Relaxed structures from a DFT study of interstitial Co at the coherent twin boundary on (111) in Si (Fd-3m)

They can include metastable forms and reference structures, such as a clean host or a free molecule. Learned potentials proposed many of the starting structures, and made any amorphous part.

A guest at one site (CoSi288, charge +1, net moment 2 μB), relaxed in r2SCAN:
289
Lattice="11.5496 -6.6682 0 0 13.3363 0 0 0 37.7546" pbc="T T T"
Co 0.963 1.667 1.163
Si 9.596 -3.326 2.348
Si 3.843 0.003 2.342
Si 7.69 -0.004 2.342
Si 11.527 0.006 2.333
Si 5.791 3.337 2.348
Si 9.618 3.318 2.338
Si 3.846 6.665 2.343
Si 7.675 6.68 2.333
Si 1.926 9.991 2.348
Si 5.761 10.001 2.34
Si 1.963 3.35 2.381
Si 11.521 6.621 2.438
Si 5.767 -1.115 3.133
Si 9.614 -1.106 3.138
Si 7.701 2.211 3.14
Si 11.547 2.224 3.136
Si 9.568 5.534 3.127
Si 1.901 5.577 3.127
Si 5.767 5.556 3.137
Si 3.846 8.884 3.141
Si 7.679 8.894 3.137
Si 11.474 -4.454 3.215
Si 3.878 2.22 3.152
Si 1.936 12.206 3.156
Si 7.704 -4.444 5.493
Si 5.778 -1.112 5.491
Si 9.627 -1.113 5.495
Si 3.868 2.223 5.508
Si 7.71 2.221 5.496
Si 1.93 5.554 5.492
Si 5.782 5.557 5.494
Si 9.63 5.557 5.489
Si 0.005 8.887 5.492
Si 3.858 8.888 5.496
Si 1.937 12.213 5.509
Si 0.028 2.227 5.552
Si 9.628 -5.558 6.278
Si 3.863 -2.229 6.288
Si 7.702 -2.223 6.279
Si 1.953 1.099 6.291
Si 5.79 1.107 6.285
Si 9.632 1.109 6.282
Si 3.857 4.448 6.279
Si 7.705 4.444 6.279
Si 0.006 4.459 6.292
Si 1.932 7.779 6.276
Si 5.782 7.777 6.281
Si 0.003 11.109 6.277
Si 9.629 -5.558 8.635
Si 3.856 -2.226 8.64
Si 7.702 -2.223 8.634
Si 1.933 1.109 8.645
Si 5.782 1.11 8.638
Si 9.629 1.11 8.636
Si 0.004 4.45 8.645
Si 3.854 4.447 8.635
Si 7.705 4.445 8.634
Si 1.929 7.777 8.633
Si 5.78 7.778 8.636
Si 0.002 11.112 8.633
Si 5.781 -3.336 9.425
Si 9.627 -3.334 9.421
Si 0.004 -0.002 9.421
Si 3.858 -0.003 9.427
Si 7.706 -0.001 9.425
Si 1.93 3.335 9.424
Si 5.779 3.334 9.421
Si 9.628 3.333 9.422
Si 0.005 6.672 9.428
Si 3.854 6.669 9.423
Si 7.703 6.667 9.422
Si 1.928 10.001 9.42
Si 5.779 -3.335 11.8
Si 9.628 -3.335 11.797
Si 0.003 -0.001 11.797
Si 3.855 -0.001 11.802
Si 7.704 -0.001 11.8
Si 1.929 3.334 11.799
Si 5.778 3.334 11.797
Si 9.628 3.334 11.798
Si 0.004 6.669 11.802
Si 3.853 6.668 11.798
Si 7.704 6.668 11.798
Si 1.928 10.001 11.796
Si 9.628 -5.557 12.584
Si 3.853 -2.225 12.585
Si 7.703 -2.224 12.586
Si 1.928 1.111 12.585
Si 5.779 1.112 12.585
Si 9.627 1.111 12.586
Si 0.003 4.445 12.584
Si 3.853 4.445 12.585
Si 7.703 4.445 12.584
Si 1.929 7.78 12.586
Si 5.778 7.778 12.585
Si 0.003 11.113 12.584
Si 9.627 -5.557 14.939
Si 3.852 -2.223 14.94
Si 7.702 -2.223 14.94
Si 1.927 1.111 14.94
Si 5.777 1.112 14.94
Si 9.627 1.112 14.941
Si 0.002 4.445 14.939
Si 3.852 4.445 14.939
Si 7.702 4.445 14.939
Si 1.928 7.78 14.94
Si 5.777 7.779 14.94
Si 0.002 11.114 14.939
Si 7.702 -4.446 15.722
Si 1.927 -1.112 15.722
Si 5.777 -1.111 15.722
Si 9.627 -1.111 15.723
Si 0.002 2.223 15.722
Si 3.852 2.223 15.722
Si 7.702 2.223 15.723
Si 1.927 5.557 15.722
Si 5.777 5.556 15.723
Si 9.627 5.557 15.722
Si 0.002 8.891 15.723
Si 3.852 8.891 15.723
Si 7.701 -4.445 18.079
Si 1.926 -1.111 18.079
Si 5.776 -1.111 18.078
Si 9.626 -1.111 18.079
Si 0.001 2.223 18.079
Si 3.851 2.223 18.079
Si 7.701 2.223 18.079
Si 1.926 5.557 18.078
Si 5.776 5.557 18.079
Si 9.626 5.557 18.078
Si 0.001 8.891 18.079
Si 3.851 8.891 18.079
Si 5.776 -3.334 18.862
Si 9.625 -3.334 18.862
Si 0.001 0 18.862
Si 3.851 0 18.862
Si 7.7 0 18.862
Si 1.926 3.334 18.862
Si 5.775 3.334 18.862
Si 9.626 3.334 18.862
Si 0.001 6.668 18.862
Si 3.851 6.668 18.862
Si 7.701 6.668 18.862
Si 1.926 10.002 18.862
Si 5.775 -3.333 21.219
Si 9.624 -3.334 21.219
Si 0 0 21.219
Si 3.85 0.001 21.218
Si 7.699 0 21.218
Si 1.925 3.335 21.219
Si 5.774 3.335 21.219
Si 9.624 3.335 21.219
Si 0 6.669 21.218
Si 3.849 6.668 21.218
Si 7.7 6.669 21.218
Si 1.925 10.003 21.219
Si 9.624 -5.556 22.002
Si 3.849 -2.222 22.002
Si 7.699 -2.222 22.002
Si 1.924 1.112 22.002
Si 5.774 1.112 22.002
Si 9.624 1.112 22.001
Si -0.001 4.446 22.002
Si 3.849 4.446 22.002
Si 7.699 4.446 22.002
Si 1.924 7.78 22.002
Si 5.774 7.78 22.001
Si -0.001 11.114 22.002
Si 9.623 -5.556 24.359
Si 3.848 -2.222 24.358
Si 7.698 -2.222 24.359
Si 11.548 -2.222 24.359
Si 1.923 1.112 24.358
Si 5.773 1.112 24.358
Si 9.623 1.112 24.358
Si 3.848 4.446 24.359
Si 7.698 4.446 24.358
Si 11.548 4.446 24.359
Si 1.923 7.78 24.358
Si 5.773 7.78 24.358
Si 7.697 -4.445 25.141
Si 11.548 -4.445 25.141
Si 1.923 -1.11 25.141
Si 5.773 -1.111 25.141
Si 9.623 -1.11 25.141
Si 3.848 2.223 25.141
Si 7.698 2.224 25.141
Si 11.547 2.223 25.14
Si 1.923 5.558 25.142
Si 5.773 5.558 25.141
Si 9.623 5.557 25.141
Si 3.848 8.891 25.14
Si 11.547 -4.444 27.496
Si 1.923 -1.11 27.496
Si 5.772 -1.11 27.495
Si 9.622 -1.109 27.496
Si 3.847 2.224 27.496
Si 7.697 2.224 27.495
Si 11.546 2.223 27.495
Si 1.922 5.558 27.497
Si 5.772 5.558 27.496
Si 9.622 5.558 27.496
Si 3.847 8.891 27.494
Si 7.696 8.891 27.495
Si 11.546 -6.667 28.282
Si 5.771 -3.333 28.281
Si 9.62 -3.332 28.279
Si 3.847 0.001 28.283
Si 7.696 0.002 28.281
Si 11.547 0.002 28.284
Si 1.922 3.335 28.283
Si 5.771 3.335 28.282
Si 9.622 3.335 28.283
Si 3.847 6.669 28.283
Si 7.697 6.669 28.284
Si 1.922 10.002 28.279
Si 9.616 -3.331 30.653
Si 3.847 0.001 30.659
Si 7.694 0.003 30.655
Si 11.546 0.002 30.661
Si 1.921 3.337 30.659
Si 5.771 3.336 30.658
Si 9.621 3.334 30.658
Si 3.847 6.67 30.658
Si 7.696 6.669 30.66
Si 11.545 6.668 30.657
Si 1.921 9.999 30.653
Si 5.769 10.004 30.656
Si 11.542 -4.442 31.436
Si 5.773 -1.111 31.446
Si 9.618 -1.108 31.44
Si 3.846 2.224 31.445
Si 7.695 2.224 31.445
Si 11.546 2.226 31.448
Si 1.923 5.559 31.448
Si 5.77 5.558 31.447
Si 9.621 5.556 31.446
Si 3.845 8.893 31.445
Si 7.693 8.893 31.442
Si 1.921 12.221 31.436
Si 11.522 -4.433 33.79
Si 5.772 -1.111 33.802
Si 9.612 -1.105 33.793
Si 3.847 2.225 33.802
Si 7.693 2.225 33.799
Si 11.543 2.223 33.804
Si 1.923 5.562 33.803
Si 5.77 5.559 33.802
Si 9.618 5.555 33.801
Si 3.843 8.894 33.799
Si 7.685 8.895 33.796
Si 1.919 12.212 33.788
Si 1.897 1.107 34.529
Si 3.848 -2.221 34.586
Si 7.697 -2.222 34.589
Si 11.538 -2.21 34.571
Si 5.771 1.11 34.588
Si 9.617 1.114 34.585
Si 3.845 4.446 34.591
Si 7.693 4.446 34.587
Si 11.545 4.448 34.589
Si 1.921 7.784 34.589
Si 5.765 7.782 34.585
Si 9.607 7.78 34.573
Si 3.861 -2.227 36.943
Si 7.708 -2.218 36.948
Si 11.539 -2.203 36.925
Si 2.001 1.121 36.866
Si 5.796 1.108 36.944
Si 9.628 1.119 36.94
Si 7.708 4.447 36.943
Si 1.928 7.779 36.945
Si 5.774 7.791 36.941
Si 9.597 7.783 36.929
Si 3.907 4.469 36.954
Si 0.024 11.094 36.954
Si 1.954 3.381 37.643
Si 5.785 -3.33 37.738
Si 9.632 -3.337 37.739
Si 3.879 -0.007 37.732
Si 7.714 0.001 37.74
Si 5.8 3.322 37.748
Si 9.629 3.338 37.738
Si 0 6.68 37.733
Si 3.857 6.685 37.742
Si 7.684 6.666 37.733
Si 11.512 6.652 37.699
Si 1.948 9.996 37.748

A guest at one site (CoSi288, charge +1, net moment 2 μB), relaxed in r2SCAN:
289
Lattice="11.5496 -6.6682 0 0 13.3363 0 0 0 37.7546" pbc="T T T"
Si 5.775 -3.335 2.346
Si 9.625 -3.335 2.345
Si 0 -0.001 2.346
Si 3.85 -0.001 2.345
Si 7.7 -0.001 2.345
Si 1.926 3.333 2.345
Si 5.775 3.333 2.346
Si 9.625 3.333 2.345
Si 0 6.667 2.346
Si 3.85 6.667 2.345
Si 7.7 6.667 2.345
Si 1.925 10.001 2.345
Si 7.7 -4.446 3.129
Si 1.926 -1.112 3.129
Si 5.775 -1.112 3.129
Si 9.625 -1.112 3.129
Si 0.001 2.222 3.129
Si 3.85 2.222 3.129
Si 7.7 2.222 3.129
Si 1.926 5.556 3.129
Si 5.775 5.556 3.129
Si 9.625 5.556 3.129
Si 0.001 8.89 3.129
Si 3.85 8.89 3.129
Si 7.7 -4.446 5.486
Si 1.925 -1.112 5.486
Si 5.775 -1.112 5.486
Si 9.625 -1.112 5.486
Si 0 2.222 5.486
Si 3.85 2.222 5.486
Si 7.7 2.222 5.486
Si 1.925 5.556 5.486
Si 5.775 5.556 5.486
Si 9.625 5.556 5.486
Si 0 8.89 5.486
Si 3.85 8.89 5.486
Si 9.625 -5.558 6.269
Si 3.85 -2.224 6.269
Si 7.7 -2.223 6.269
Si 1.925 1.111 6.269
Si 5.775 1.111 6.269
Si 9.625 1.111 6.269
Si 0 4.445 6.269
Si 3.85 4.445 6.269
Si 7.7 4.445 6.269
Si 1.925 7.779 6.269
Si 5.775 7.779 6.269
Si 0 11.113 6.269
Si 9.625 -5.558 8.625
Si 3.85 -2.224 8.625
Si 7.7 -2.224 8.625
Si 1.925 1.111 8.625
Si 5.775 1.111 8.625
Si 9.625 1.11 8.625
Si 0 4.445 8.625
Si 3.85 4.445 8.625
Si 7.7 4.445 8.625
Si 1.925 7.779 8.625
Si 5.775 7.779 8.625
Si 0 11.113 8.625
Si 5.775 -3.335 9.412
Si 9.625 -3.335 9.412
Si 0 -0.001 9.411
Si 3.85 -0.001 9.412
Si 7.7 -0.001 9.412
Si 1.925 3.333 9.412
Si 5.775 3.333 9.412
Si 9.625 3.333 9.412
Si 0 6.668 9.412
Si 3.85 6.667 9.412
Si 7.7 6.667 9.412
Si 1.925 10.001 9.412
Si 5.775 -3.335 11.787
Si 9.625 -3.334 11.788
Si 0 -0.001 11.787
Si 3.85 -0.001 11.788
Si 7.7 -0.001 11.787
Si 1.925 3.334 11.788
Si 5.775 3.333 11.787
Si 9.625 3.333 11.788
Si 0 6.668 11.787
Si 3.85 6.668 11.787
Si 7.7 6.668 11.788
Si 1.925 10.002 11.788
Si 9.625 -5.557 12.574
Si 3.85 -2.223 12.574
Si 7.7 -2.223 12.575
Si 1.925 1.111 12.574
Si 5.775 1.111 12.575
Si 9.625 1.11 12.575
Si 0 4.445 12.574
Si 3.85 4.445 12.575
Si 7.7 4.445 12.574
Si 1.925 7.779 12.575
Si 5.775 7.779 12.575
Si 0 11.113 12.574
Si 9.625 -5.557 14.929
Si 3.851 -2.223 14.929
Si 7.7 -2.223 14.93
Si 1.925 1.111 14.929
Si 5.776 1.111 14.93
Si 9.625 1.111 14.93
Si 0 4.446 14.929
Si 3.851 4.445 14.93
Si 7.7 4.445 14.929
Si 1.926 7.779 14.93
Si 5.775 7.779 14.93
Si 0.001 11.113 14.929
Si 7.7 -4.446 15.712
Si 1.926 -1.112 15.711
Si 5.775 -1.111 15.714
Si 9.625 -1.112 15.714
Si 0 2.223 15.711
Si 3.85 2.222 15.712
Si 7.701 2.223 15.714
Si 1.925 5.556 15.714
Si 5.776 5.557 15.714
Si 9.625 5.556 15.711
Si 0 8.891 15.712
Si 3.85 8.891 15.714
Si 7.701 -4.446 18.069
Si 1.927 -1.112 18.068
Si 5.775 -1.111 18.071
Si 9.625 -1.112 18.071
Si 0.001 2.224 18.068
Si 3.85 2.223 18.069
Si 7.701 2.223 18.071
Si 1.926 5.556 18.071
Si 5.776 5.557 18.071
Si 9.624 5.556 18.068
Si 0.001 8.891 18.069
Si 3.85 8.891 18.071
Si 0 0 18.845
Si 5.776 -3.334 18.853
Si 9.625 -3.336 18.855
Si 3.849 0.001 18.855
Si 7.7 0 18.856
Si 1.926 3.332 18.855
Si 5.775 3.334 18.853
Si 9.627 3.335 18.855
Si 0 6.668 18.853
Si 3.85 6.668 18.856
Si 7.701 6.669 18.855
Si 1.924 10.003 18.855
Si 5.779 -3.336 21.209
Si 9.623 -3.335 21.213
Si 0.001 0 21.201
Si 3.85 0.002 21.213
Si 7.7 0 21.213
Si 1.927 3.333 21.213
Si 5.772 3.332 21.209
Si 9.627 3.333 21.213
Si 0.001 6.673 21.209
Si 3.85 6.668 21.213
Si 7.7 6.67 21.213
Si 1.924 10.001 21.213
Si 9.633 -5.561 21.993
Si 3.852 -2.224 21.986
Si 7.7 -2.223 21.999
Si 1.918 1.107 21.993
Si 5.775 1.111 21.999
Si 9.625 1.111 21.999
Si 0 4.447 21.986
Si 3.85 4.446 21.999
Si 7.699 4.445 21.986
Si 1.925 7.779 21.999
Si 5.775 7.78 21.999
Si 0 11.123 21.993
Si 3.89 -2.246 24.34
Si 7.661 4.422 24.34
Si 0.001 4.491 24.34
Si 9.619 -5.553 24.353
Si 7.705 -2.225 24.354
Si 1.932 1.115 24.353
Si 5.77 1.108 24.354
Si 9.625 1.117 24.354
Si 3.846 4.443 24.354
Si 1.925 7.785 24.354
Si 5.78 7.777 24.354
Si 0.001 11.107 24.353
Si 1.972 -1.138 25.13
Si 0 2.276 25.13
Si 9.579 5.53 25.13
Si 7.697 -4.444 25.159
Si 5.786 -1.109 25.151
Si 9.618 -1.103 25.151
Si 3.853 2.224 25.159
Si 7.697 2.212 25.151
Si 1.933 5.565 25.151
Si 5.765 5.559 25.151
Si 0 8.888 25.159
Si 3.854 8.88 25.151
Co 0.001 0.001 25.93
Si 7.691 -4.44 27.507
Si 1.934 -1.116 27.508
Si 5.774 -1.111 27.505
Si 9.626 -1.113 27.504
Si 0.001 2.232 27.509
Si 3.861 2.228 27.507
Si 7.702 2.223 27.504
Si 1.926 5.555 27.505
Si 5.777 5.558 27.504
Si 9.618 5.553 27.508
Si 0.001 8.88 27.507
Si 3.849 8.892 27.504
Si 5.768 -3.33 28.301
Si 9.614 -3.337 28.294
Si 0.001 0 28.349
Si 3.854 0.012 28.294
Si 7.7 0 28.298
Si 1.937 3.331 28.294
Si 5.783 3.338 28.301
Si 9.634 3.325 28.294
Si 0.001 6.66 28.301
Si 3.851 6.668 28.298
Si 7.697 6.68 28.294
Si 1.917 9.993 28.294
Si 5.774 -3.334 30.675
Si 9.622 -3.334 30.671
Si 0.001 -0.001 30.722
Si 3.852 0.002 30.671
Si 7.7 -0.001 30.673
Si 1.928 3.334 30.671
Si 5.776 3.334 30.675
Si 9.626 3.331 30.671
Si 0.001 6.667 30.675
Si 3.851 6.668 30.673
Si 7.699 6.67 30.671
Si 1.924 9.999 30.671
Si 7.7 -4.445 31.463
Si 1.937 -1.118 31.466
Si 5.776 -1.111 31.461
Si 9.625 -1.111 31.461
Si 0.001 2.235 31.466
Si 3.852 2.223 31.463
Si 7.701 2.222 31.461
Si 9.614 5.55 31.467
Si 1.926 5.557 31.461
Si 5.775 5.557 31.461
Si 0.001 8.89 31.463
Si 3.851 8.89 31.461
Si 7.699 -4.446 33.818
Si 1.927 -1.113 33.823
Si 5.775 -1.111 33.817
Si 9.625 -1.113 33.817
Si 0.001 2.223 33.823
Si 3.851 2.222 33.818
Si 7.701 2.222 33.817
Si 1.926 5.555 33.817
Si 5.776 5.557 33.817
Si 9.624 5.555 33.823
Si 0.001 8.889 33.818
Si 3.849 8.89 33.817
Si 9.624 -5.557 34.602
Si 3.852 -2.224 34.603
Si 7.7 -2.223 34.601
Si 1.927 1.111 34.602
Si 5.776 1.111 34.601
Si 9.625 1.11 34.601
Si 0.001 4.447 34.603
Si 3.851 4.445 34.601
Si 7.699 4.444 34.603
Si 1.926 7.778 34.601
Si 5.775 7.779 34.601
Si 0.001 11.112 34.602
Si 9.625 -5.558 36.959
Si 3.851 -2.224 36.96
Si 7.7 -2.223 36.958
Si 1.925 1.11 36.959
Si 5.776 1.111 36.958
Si 9.625 1.11 36.958
Si 0 4.445 36.96
Si 3.851 4.445 36.958
Si 7.7 4.444 36.96
Si 1.925 7.778 36.958
Si 5.775 7.779 36.958
Si 0 11.113 36.959
Si 5.776 -3.335 37.743
Si 9.625 -3.335 37.743
Si 0.001 -0.001 37.743
Si 3.851 -0.001 37.743
Si 7.7 -0.001 37.743
Si 1.926 3.334 37.743
Si 5.775 3.333 37.743
Si 9.625 3.333 37.743
Si 0.001 6.668 37.743
Si 3.851 6.667 37.743
Si 7.7 6.668 37.743
Si 1.926 10.001 37.743

A guest at one site (CoSi288, charge +1, net moment 2 μB), relaxed in r2SCAN:
289
Lattice="11.5496 -6.6682 0 0 13.3363 0 0 0 37.7546" pbc="T T T"
Si 5.775 -3.334 2.336
Si 9.624 -3.334 2.336
Si -0.001 0 2.335
Si 3.85 -0.012 2.329
Si 7.7 0 2.335
Si 1.914 3.341 2.329
Si 5.785 3.341 2.329
Si 9.625 3.334 2.336
Si 0 6.669 2.336
Si 3.85 6.669 2.335
Si 7.7 6.669 2.336
Si 1.925 10.002 2.336
Si 7.7 -4.445 3.121
Si 1.923 -1.11 3.122
Si 5.777 -1.11 3.122
Si 9.625 -1.111 3.119
Si -0.001 2.221 3.122
Si 3.85 2.223 3.073
Si 7.701 2.221 3.122
Si 1.927 5.559 3.122
Si 5.773 5.559 3.122
Si 9.625 5.557 3.119
Si 0 8.891 3.121
Si 3.85 8.892 3.119
Si 3.85 2.223 5.425
Si 7.7 -4.445 5.477
Si 11.546 -4.433 5.481
Si 5.766 -1.12 5.481
Si 9.617 -1.107 5.474
Si 7.703 2.235 5.481
Si 1.913 5.554 5.481
Si 5.787 5.554 5.481
Si 9.632 5.561 5.474
Si 0 8.891 5.477
Si 3.85 8.882 5.474
Si 1.934 12.216 5.481
Si 9.626 -5.556 6.266
Si 7.698 -2.222 6.266
Si 11.539 -2.217 6.264
Si 1.917 1.107 6.263
Si 5.783 1.107 6.263
Si 9.623 1.113 6.266
Si 3.85 4.455 6.263
Si 7.71 4.452 6.264
Si 1.925 7.778 6.266
Si 5.775 7.778 6.266
Si 0.002 11.115 6.266
Si 3.85 11.102 6.264
Co 3.85 2.223 7.834
Si 7.703 -2.233 8.62
Si 11.545 -2.221 8.613
Si 1.879 1.085 8.643
Si 5.82 1.085 8.643
Si 9.635 1.113 8.619
Si 7.703 4.448 8.613
Si 11.546 4.435 8.619
Si 3.849 4.499 8.643
Si 1.917 7.788 8.619
Si 5.781 7.787 8.619
Si 9.613 7.782 8.619
Si 3.85 11.109 8.613
Si 5.775 -3.329 9.42
Si 9.628 -3.337 9.42
Si 3.85 -0.009 9.423
Si 7.739 -0.023 9.436
Si 1.917 3.339 9.423
Si 5.782 3.339 9.423
Si 9.621 3.331 9.42
Si 11.51 6.646 9.436
Si 0.004 6.666 9.42
Si 3.849 6.713 9.436
Si 7.695 6.666 9.42
Si 1.924 10.007 9.42
Si 5.775 -3.332 11.794
Si 9.626 -3.336 11.794
Si 3.85 0.011 11.8
Si 7.703 -0.002 11.809
Si 1.935 3.328 11.8
Si 5.765 3.328 11.8
Si 9.623 3.333 11.794
Si 0.002 6.668 11.795
Si 3.85 6.672 11.809
Si 7.698 6.668 11.795
Si 11.546 6.666 11.808
Si 1.924 10.004 11.794
Si 3.849 -2.22 12.577
Si 7.701 -2.227 12.588
Si 1.923 1.11 12.59
Si 5.776 1.11 12.591
Si 9.628 1.112 12.588
Si 0.002 4.444 12.577
Si 3.85 4.448 12.591
Si 7.697 4.444 12.577
Si 11.548 4.441 12.588
Si 1.922 7.783 12.588
Si 5.777 7.783 12.588
Si 9.62 7.78 12.588
Si 9.623 -5.557 14.943
Si 3.85 -2.219 14.936
Si 7.701 -2.224 14.942
Si 1.924 1.111 14.946
Si 5.776 1.111 14.946
Si 9.626 1.111 14.943
Si 0.003 4.444 14.936
Si 3.85 4.447 14.946
Si 7.696 4.444 14.936
Si 1.925 7.781 14.943
Si 5.775 7.781 14.943
Si -0.001 11.113 14.942
Si 7.7 -4.445 15.727
Si 11.548 -4.445 15.725
Si 5.775 -1.113 15.725
Si 9.627 -1.113 15.722
Si 3.85 2.223 15.726
Si 7.701 2.223 15.725
Si 1.924 5.558 15.725
Si 5.775 5.558 15.725
Si 9.622 5.555 15.722
Si 0 8.891 15.727
Si 3.85 8.894 15.722
Si 1.924 12.224 15.725
Si 7.7 -4.445 18.084
Si 1.925 -1.112 18.082
Si 5.775 -1.112 18.082
Si 9.626 -1.112 18.08
Si 0 2.223 18.082
Si 3.85 2.223 18.083
Si 7.7 2.223 18.082
Si 1.925 5.557 18.082
Si 5.775 5.557 18.082
Si 9.623 5.556 18.08
Si 0 8.891 18.084
Si 3.85 8.893 18.08
Si 5.775 -3.334 18.867
Si 9.625 -3.334 18.867
Si -0.001 0 18.864
Si 3.85 0 18.866
Si 7.701 0 18.864
Si 1.925 3.334 18.866
Si 5.775 3.334 18.866
Si 9.624 3.334 18.867
Si 0 6.668 18.866
Si 3.85 6.669 18.864
Si 7.7 6.668 18.867
Si 1.925 10.002 18.867
Si 5.775 -3.334 21.224
Si 9.625 -3.334 21.224
Si 0 0 21.222
Si 3.85 0 21.223
Si 7.7 0 21.222
Si 1.925 3.334 21.223
Si 5.775 3.334 21.223
Si 9.625 3.334 21.224
Si 0 6.668 21.223
Si 3.85 6.669 21.222
Si 7.7 6.668 21.224
Si 1.925 10.003 21.224
Si 9.625 -5.557 22.007
Si 3.85 -2.222 22.007
Si 7.7 -2.222 22.007
Si 1.925 1.111 22.006
Si 5.775 1.111 22.006
Si 9.625 1.111 22.007
Si 0 4.446 22.007
Si 3.85 4.446 22.006
Si 7.7 4.446 22.007
Si 1.925 7.78 22.007
Si 5.775 7.78 22.007
Si 0 11.114 22.007
Si 9.625 -5.556 24.364
Si 3.85 -2.222 24.364
Si 7.7 -2.222 24.364
Si 1.925 1.112 24.364
Si 5.775 1.112 24.364
Si 9.625 1.112 24.364
Si 0 4.446 24.364
Si 3.85 4.446 24.364
Si 7.7 4.446 24.364
Si 1.925 7.78 24.364
Si 5.775 7.78 24.364
Si 0 11.114 24.364
Si 7.7 -4.445 25.147
Si 1.925 -1.111 25.147
Si 5.775 -1.111 25.147
Si 9.625 -1.111 25.147
Si 0 2.223 25.147
Si 3.85 2.223 25.147
Si 7.7 2.223 25.147
Si 1.925 5.557 25.147
Si 5.775 5.557 25.147
Si 9.625 5.557 25.147
Si 0 8.891 25.147
Si 3.85 8.891 25.147
Si 7.7 -4.445 27.502
Si 1.926 -1.111 27.502
Si 5.775 -1.111 27.502
Si 9.625 -1.111 27.502
Si 0.001 2.223 27.502
Si 3.85 2.223 27.502
Si 7.7 2.223 27.502
Si 1.926 5.557 27.502
Si 5.775 5.557 27.502
Si 9.625 5.557 27.502
Si 0.001 8.892 27.502
Si 3.85 8.892 27.502
Si 5.775 -3.334 28.289
Si 9.625 -3.334 28.289
Si 0 0.001 28.289
Si 3.85 0.001 28.289
Si 7.7 0.001 28.289
Si 1.925 3.335 28.289
Si 5.775 3.335 28.289
Si 9.625 3.335 28.289
Si 0 6.669 28.289
Si 3.85 6.669 28.289
Si 7.7 6.669 28.289
Si 1.925 10.003 28.289
Si 5.775 -3.334 30.665
Si 9.625 -3.333 30.665
Si 0 0.001 30.665
Si 3.85 0.001 30.665
Si 7.7 0.001 30.665
Si 1.925 3.335 30.665
Si 5.775 3.335 30.665
Si 9.625 3.335 30.665
Si 0 6.669 30.665
Si 3.85 6.669 30.665
Si 7.7 6.669 30.665
Si 1.925 10.003 30.665
Si 7.7 -4.445 31.452
Si 1.925 -1.111 31.452
Si 5.776 -1.111 31.452
Si 9.625 -1.111 31.452
Si 0 2.223 31.452
Si 3.851 2.224 31.452
Si 7.701 2.223 31.452
Si 1.926 5.558 31.452
Si 5.776 5.558 31.452
Si 9.625 5.558 31.452
Si 0.001 8.892 31.452
Si 3.851 8.892 31.452
Si 7.7 -4.445 33.808
Si 1.925 -1.111 33.807
Si 5.775 -1.111 33.807
Si 9.625 -1.111 33.807
Si 0 2.223 33.807
Si 3.85 2.223 33.806
Si 7.701 2.223 33.807
Si 1.925 5.558 33.807
Si 5.775 5.558 33.807
Si 9.625 5.558 33.807
Si 0 8.891 33.808
Si 3.85 8.891 33.807
Si 9.625 -5.556 34.591
Si 3.85 -2.222 34.589
Si 7.701 -2.222 34.591
Si 1.925 1.112 34.589
Si 5.775 1.112 34.589
Si 9.625 1.112 34.591
Si 0 4.446 34.589
Si 3.85 4.446 34.589
Si 7.7 4.446 34.589
Si 1.925 7.781 34.591
Si 5.775 7.781 34.591
Si 0 11.114 34.591
Si 9.624 -5.557 36.949
Si 3.85 -2.224 36.946
Si 7.7 -2.223 36.949
Si 11.548 -2.221 36.946
Si 1.924 1.111 36.946
Si 5.776 1.111 36.946
Si 9.625 1.112 36.949
Si 3.85 4.447 36.946
Si 7.702 4.447 36.946
Si 1.925 7.781 36.949
Si 5.775 7.781 36.949
Si 0 11.114 36.949
Si 5.775 -3.333 37.733
Si 9.626 -3.334 37.733
Si 0 0.001 37.732
Si 3.85 0 37.726
Si 7.7 0.001 37.732
Si 1.925 3.335 37.726
Si 5.776 3.335 37.726
Si 9.624 3.334 37.733
Si 0.001 6.669 37.733
Si 3.85 6.669 37.732
Si 7.699 6.669 37.733
Si 1.925 10.004 37.733
